Relaxed structures from a DFT study of CH3C(O)2CHC(CH3)O adsorbed on Ir(211)

They can include metastable forms and reference structures, such as a clean host or a free molecule. Learned potentials proposed many of the starting structures, and made any amorphous part.

A slab (C5H7Ir72O3), relaxed in rev-vdW-DF2 with the first 36 atoms held:
87
Lattice="10.5678 0 0 -2.1136 10.3543 0 0 0 25" pbc="T T F"
Ir 9.511 0.863 6
Ir 7.397 2.589 6
Ir 5.284 4.314 6
Ir 3.17 6.04 6
Ir 1.057 7.766 6
Ir -1.057 9.492 6
Ir 3.523 0 6.788
Ir 1.409 1.726 6.788
Ir -0.705 3.451 6.788
Ir 7.75 5.177 6.788
Ir 5.636 6.903 6.788
Ir 3.523 8.629 6.788
Ir 5.988 0.863 7.575
Ir 3.875 2.589 7.575
Ir 1.761 4.314 7.575
Ir -0.352 6.04 7.575
Ir 8.102 7.766 7.575
Ir 5.988 9.492 7.575
Ir 0 0 8.363
Ir 8.454 1.726 8.363
Ir 6.341 3.451 8.363
Ir 4.227 5.177 8.363
Ir 2.114 6.903 8.363
Ir 0 8.629 8.363
Ir 2.466 0.863 9.151
Ir 0.352 2.589 9.151
Ir 8.806 4.314 9.151
Ir 6.693 6.04 9.151
Ir 4.579 7.766 9.151
Ir 2.466 9.492 9.151
Ir 7.045 0 9.938
Ir 4.932 1.726 9.938
Ir 2.818 3.451 9.938
Ir 0.705 5.177 9.938
Ir -1.409 6.903 9.938
Ir 7.045 8.629 9.938
Ir 9.5 0.847 10.715
Ir 7.387 2.568 10.717
Ir 5.269 4.297 10.721
Ir 3.153 6.025 10.713
Ir 1.045 7.751 10.716
Ir -1.067 9.482 10.713
Ir 1.402 1.698 11.48
Ir 9.854 3.428 11.451
Ir 7.726 5.151 11.452
Ir 5.614 6.876 11.454
Ir 3.49 8.623 11.489
Ir 1.385 10.332 11.491
Ir -0.344 6.042 12.25
Ir 8.109 7.772 12.249
Ir 5.992 9.501 12.249
Ir 5.971 0.864 12.278
Ir 3.871 2.582 12.3
Ir 1.784 4.309 12.276
Ir 0 0.003 13.138
Ir 8.461 1.735 13.141
Ir 6.331 3.439 13.137
Ir 4.213 5.163 13.149
Ir 2.12 6.896 13.122
Ir -0.02 8.619 13.09
Ir 0.323 2.593 13.765
Ir 8.779 4.301 13.77
Ir 6.679 6.023 13.772
Ir 4.586 7.737 13.772
Ir 2.47 9.479 13.845
Ir 2.454 0.846 13.88
Ir 5 1.709 14.541
Ir 0.614 5.139 14.496
Ir 9.093 6.819 14.497
Ir 6.994 8.55 14.5
Ir 4.956 10.268 14.498
Ir 2.738 3.453 14.566
O 1.825 9.012 15.818
C 2.381 0.503 15.988
H 1.337 0.592 16.328
C 0.785 9.515 16.326
O 4.565 1.538 16.423
O 2.673 2.886 16.427
H -0.746 8.145 16.703
C 3.202 1.626 16.766
C 0.047 8.657 17.3
H 0.697 7.88 17.72
H -0.457 9.24 18.081
C 3.098 1.49 18.283
H 3.561 0.553 18.619
H 2.046 1.521 18.598
H 3.632 2.332 18.744

A slab (C5H7Ir72O3), relaxed in rev-vdW-DF2 with the first 36 atoms held:
87
Lattice="10.5678 0 0 -2.1136 10.3543 0 0 0 25" pbc="T T F"
Ir 9.511 0.863 6
Ir 7.397 2.589 6
Ir 5.284 4.314 6
Ir 3.17 6.04 6
Ir 1.057 7.766 6
Ir -1.057 9.492 6
Ir 3.523 0 6.788
Ir 1.409 1.726 6.788
Ir -0.705 3.451 6.788
Ir 7.75 5.177 6.788
Ir 5.636 6.903 6.788
Ir 3.523 8.629 6.788
Ir 5.988 0.863 7.575
Ir 3.875 2.589 7.575
Ir 1.761 4.314 7.575
Ir -0.352 6.04 7.575
Ir 8.102 7.766 7.575
Ir 5.988 9.492 7.575
Ir 0 0 8.363
Ir 8.454 1.726 8.363
Ir 6.341 3.451 8.363
Ir 4.227 5.177 8.363
Ir 2.114 6.903 8.363
Ir 0 8.629 8.363
Ir 2.466 0.863 9.151
Ir 0.352 2.589 9.151
Ir 8.806 4.314 9.151
Ir 6.693 6.04 9.151
Ir 4.579 7.766 9.151
Ir 2.466 9.492 9.151
Ir 7.045 0 9.938
Ir 4.932 1.726 9.938
Ir 2.818 3.451 9.938
Ir 0.705 5.177 9.938
Ir -1.409 6.903 9.938
Ir 7.045 8.629 9.938
Ir 9.498 0.847 10.722
Ir 7.38 2.57 10.719
Ir 5.27 4.298 10.715
Ir 3.156 6.024 10.717
Ir 1.047 7.744 10.716
Ir -1.07 9.477 10.713
Ir 1.396 1.713 11.446
Ir 7.727 5.157 11.447
Ir 9.841 3.429 11.46
Ir 5.599 6.9 11.495
Ir 3.519 8.591 11.497
Ir 1.399 10.327 11.457
Ir 8.111 7.763 12.246
Ir 6.019 0.852 12.286
Ir 3.891 2.59 12.25
Ir 1.757 4.328 12.256
Ir -0.366 6.071 12.296
Ir 5.99 9.502 12.29
Ir 0.014 0.017 13.126
Ir 8.452 1.718 13.145
Ir 6.356 3.436 13.145
Ir 4.233 5.174 13.129
Ir 2.098 6.899 13.119
Ir 0.005 8.633 13.128
Ir 6.701 5.966 13.745
Ir 2.452 0.855 13.772
Ir 0.349 2.566 13.772
Ir 8.808 4.321 13.783
Ir 2.437 9.512 13.775
Ir 4.534 7.744 13.87
Ir 4.85 1.7 14.503
Ir 2.764 3.385 14.5
Ir 0.678 5.083 14.509
Ir 7.036 8.526 14.48
Ir 9.124 6.848 14.595
Ir 4.896 10.338 14.578
O 4.222 7.584 15.858
O 8.876 7.57 16.442
C 6.499 7.816 16.401
O 4.96 9.741 16.43
H 6.513 6.719 16.466
C 7.802 8.43 16.528
C 5.077 8.336 16.69
H -1.626 10.238 16.69
H 9.34 0.034 17.203
C 8.107 9.735 17.199
C 4.647 8.101 18.133
H 3.595 8.396 18.243
H 8.414 9.534 18.24
H 4.751 7.038 18.387
H 5.267 8.704 18.811

A slab (C5H7Ir72O3), relaxed in rev-vdW-DF2 with the first 36 atoms held:
87
Lattice="10.5678 0 0 -2.1136 10.3543 0 0 0 25" pbc="T T F"
Ir 9.511 0.863 6
Ir 7.397 2.589 6
Ir 5.284 4.314 6
Ir 3.17 6.04 6
Ir 1.057 7.766 6
Ir -1.057 9.492 6
Ir 3.523 0 6.788
Ir 1.409 1.726 6.788
Ir -0.705 3.451 6.788
Ir 7.75 5.177 6.788
Ir 5.636 6.903 6.788
Ir 3.523 8.629 6.788
Ir 5.988 0.863 7.575
Ir 3.875 2.589 7.575
Ir 1.761 4.314 7.575
Ir -0.352 6.04 7.575
Ir 8.102 7.766 7.575
Ir 5.988 9.492 7.575
Ir 0 0 8.363
Ir 8.454 1.726 8.363
Ir 6.341 3.451 8.363
Ir 4.227 5.177 8.363
Ir 2.114 6.903 8.363
Ir 0 8.629 8.363
Ir 2.466 0.863 9.151
Ir 0.352 2.589 9.151
Ir 8.806 4.314 9.151
Ir 6.693 6.04 9.151
Ir 4.579 7.766 9.151
Ir 2.466 9.492 9.151
Ir 7.045 0 9.938
Ir 4.932 1.726 9.938
Ir 2.818 3.451 9.938
Ir 0.705 5.177 9.938
Ir -1.409 6.903 9.938
Ir 7.045 8.629 9.938
Ir 9.496 0.844 10.724
Ir 7.381 2.569 10.71
Ir 5.27 4.299 10.715
Ir 3.156 6.023 10.717
Ir 1.047 7.742 10.713
Ir -1.071 9.471 10.716
Ir 1.396 1.708 11.447
Ir 7.728 5.162 11.45
Ir 1.395 10.327 11.45
Ir 9.847 3.424 11.454
Ir 5.601 6.897 11.496
Ir 3.527 8.589 11.496
Ir 6.016 0.851 12.263
Ir 3.891 2.598 12.252
Ir 1.767 4.322 12.261
Ir -0.354 6.063 12.275
Ir 8.104 7.782 12.294
Ir 6.012 9.489 12.303
Ir 0.012 0.01 13.129
Ir 8.463 1.73 13.138
Ir 6.357 3.446 13.132
Ir 4.236 5.172 13.138
Ir 2.107 6.901 13.131
Ir 0.007 8.633 13.123
Ir 6.701 5.97 13.748
Ir 2.46 0.857 13.771
Ir 0.359 2.568 13.774
Ir 8.817 4.301 13.767
Ir 2.43 9.489 13.759
Ir 4.55 7.747 13.866
Ir 4.869 1.658 14.487
Ir 2.776 3.377 14.501
Ir 0.68 5.089 14.499
Ir 6.906 0.074 14.561
Ir 9.164 6.805 14.553
Ir 7.076 8.511 14.604
O 4.35 7.689 15.905
O 5.78 9.601 16.081
H 6.584 6.416 16.433
C 6.664 7.511 16.448
O 9.017 7.191 16.508
C 7.989 8.053 16.666
C 5.351 8.259 16.652
H -1.322 9.749 16.978
C 8.36 9.287 17.437
H 7.547 10.018 17.481
C 4.864 8.473 18.071
H 3.971 9.114 18.051
H 4.592 7.503 18.51
H 8.636 8.977 18.459
H 5.642 8.945 18.684

A slab (C5H7Ir72O3), relaxed in rev-vdW-DF2 with the first 36 atoms held:
87
Lattice="10.5678 0 0 -2.1136 10.3543 0 0 0 25" pbc="T T F"
Ir 9.511 0.863 6
Ir 7.397 2.589 6
Ir 5.284 4.314 6
Ir 3.17 6.04 6
Ir 1.057 7.766 6
Ir -1.057 9.492 6
Ir 3.523 0 6.788
Ir 1.409 1.726 6.788
Ir -0.705 3.451 6.788
Ir 7.75 5.177 6.788
Ir 5.636 6.903 6.788
Ir 3.523 8.629 6.788
Ir 5.988 0.863 7.575
Ir 3.875 2.589 7.575
Ir 1.761 4.314 7.575
Ir -0.352 6.04 7.575
Ir 8.102 7.766 7.575
Ir 5.988 9.492 7.575
Ir 0 0 8.363
Ir 8.454 1.726 8.363
Ir 6.341 3.451 8.363
Ir 4.227 5.177 8.363
Ir 2.114 6.903 8.363
Ir 0 8.629 8.363
Ir 2.466 0.863 9.151
Ir 0.352 2.589 9.151
Ir 8.806 4.314 9.151
Ir 6.693 6.04 9.151
Ir 4.579 7.766 9.151
Ir 2.466 9.492 9.151
Ir 7.045 0 9.938
Ir 4.932 1.726 9.938
Ir 2.818 3.451 9.938
Ir 0.705 5.177 9.938
Ir -1.409 6.903 9.938
Ir 7.045 8.629 9.938
Ir 9.498 0.85 10.708
Ir 7.389 2.569 10.706
Ir 5.264 4.301 10.737
Ir 3.15 6.014 10.737
Ir 1.048 7.741 10.739
Ir -1.073 9.475 10.71
Ir 1.383 1.696 11.46
Ir 9.842 3.423 11.451
Ir 7.734 5.155 11.452
Ir 5.61 6.877 11.48
Ir 3.505 8.599 11.477
Ir 1.383 10.334 11.451
Ir 6.005 0.866 12.241
Ir 3.873 2.586 12.247
Ir 1.755 4.304 12.244
Ir -0.36 6.043 12.245
Ir 8.093 7.794 12.273
Ir 6.008 9.496 12.269
Ir 8.46 1.726 13.122
Ir 6.335 3.445 13.122
Ir -0.006 8.622 13.128
Ir -2.113 10.349 13.125
Ir 4.269 5.201 13.153
Ir 2.143 6.949 13.161
Ir 2.459 0.855 13.78
Ir 0.339 2.585 13.781
Ir 8.81 4.296 13.78
Ir 6.747 6.002 13.768
Ir 4.59 7.803 13.833
Ir 2.428 9.532 13.772
Ir 6.959 0.02 14.494
Ir 4.884 1.664 14.494
Ir 2.712 3.308 14.531
Ir 0.596 5.069 14.531
Ir 9.132 6.829 14.491
Ir 7.012 8.595 14.544
O 2.018 6.477 15.246
O 3.811 4.935 15.258
C 3.208 6.042 15.916
C 4.21 7.214 15.88
H 3.744 8.124 16.294
C 5.559 7.051 16.447
O 6.363 8.055 16.476
H 5.6 4.896 16.709
H 7.149 5.758 17.049
C 6.055 5.805 17.12
H 2.006 4.835 17.228
C 2.768 5.624 17.317
H 2.327 6.487 17.835
H 3.609 5.235 17.902
H 5.789 5.876 18.191

A slab (C5H7Ir72O3), relaxed in rev-vdW-DF2 with the first 36 atoms held:
87
Lattice="10.5678 0 0 -2.1136 10.3543 0 0 0 25" pbc="T T F"
Ir 9.511 0.863 6
Ir 7.397 2.589 6
Ir 5.284 4.314 6
Ir 3.17 6.04 6
Ir 1.057 7.766 6
Ir -1.057 9.492 6
Ir 3.523 0 6.788
Ir 1.409 1.726 6.788
Ir -0.705 3.451 6.788
Ir 7.75 5.177 6.788
Ir 5.636 6.903 6.788
Ir 3.523 8.629 6.788
Ir 5.988 0.863 7.575
Ir 3.875 2.589 7.575
Ir 1.761 4.314 7.575
Ir -0.352 6.04 7.575
Ir 8.102 7.766 7.575
Ir 5.988 9.492 7.575
Ir 0 0 8.363
Ir 8.454 1.726 8.363
Ir 6.341 3.451 8.363
Ir 4.227 5.177 8.363
Ir 2.114 6.903 8.363
Ir 0 8.629 8.363
Ir 2.466 0.863 9.151
Ir 0.352 2.589 9.151
Ir 8.806 4.314 9.151
Ir 6.693 6.04 9.151
Ir 4.579 7.766 9.151
Ir 2.466 9.492 9.151
Ir 7.045 0 9.938
Ir 4.932 1.726 9.938
Ir 2.818 3.451 9.938
Ir 0.705 5.177 9.938
Ir -1.409 6.903 9.938
Ir 7.045 8.629 9.938
Ir 9.506 0.842 10.707
Ir 7.392 2.571 10.706
Ir 5.26 4.301 10.706
Ir 3.15 6.021 10.715
Ir 1.042 7.747 10.73
Ir -1.074 9.472 10.721
Ir 5.621 6.884 11.445
Ir 1.397 1.711 11.453
Ir 9.841 3.437 11.482
Ir 7.739 5.148 11.47
Ir 3.5 8.606 11.456
Ir 1.39 10.325 11.459
Ir 5.998 9.497 12.25
Ir 5.994 0.874 12.258
Ir 3.887 2.586 12.267
Ir 1.748 4.34 12.282
Ir -0.356 6.037 12.315
Ir 8.134 7.758 12.276
Ir 0.021 0.005 13.144
Ir 8.464 1.715 13.101
Ir 6.329 3.462 13.055
Ir 4.223 5.193 13.146
Ir 2.098 6.892 13.156
Ir -0.012 8.614 13.157
Ir 6.656 6.056 13.748
Ir 2.501 0.851 13.789
Ir 0.375 2.547 13.761
Ir 4.555 7.752 13.768
Ir 2.459 9.498 13.784
Ir 8.754 4.264 13.855
Ir 2.792 3.378 14.501
Ir 6.964 8.591 14.492
Ir 4.902 10.256 14.499
Ir 4.942 1.734 14.565
Ir 0.686 5.08 14.577
Ir 9.058 6.871 14.577
O 6.566 2.433 16.004
C 8.507 3.817 15.981
H 9.037 2.862 16.115
C 7.057 3.599 16.18
H 5.158 4.598 16.188
O 0.102 4.791 16.412
O 8.854 6.239 16.416
H 6.568 5.688 16.537
C 6.145 4.682 16.666
C 9.294 4.936 16.748
H 5.997 4.511 17.749
C 9.204 4.785 18.265
H 9.519 3.775 18.559
H 8.179 4.964 18.611
H -0.697 5.521 18.733
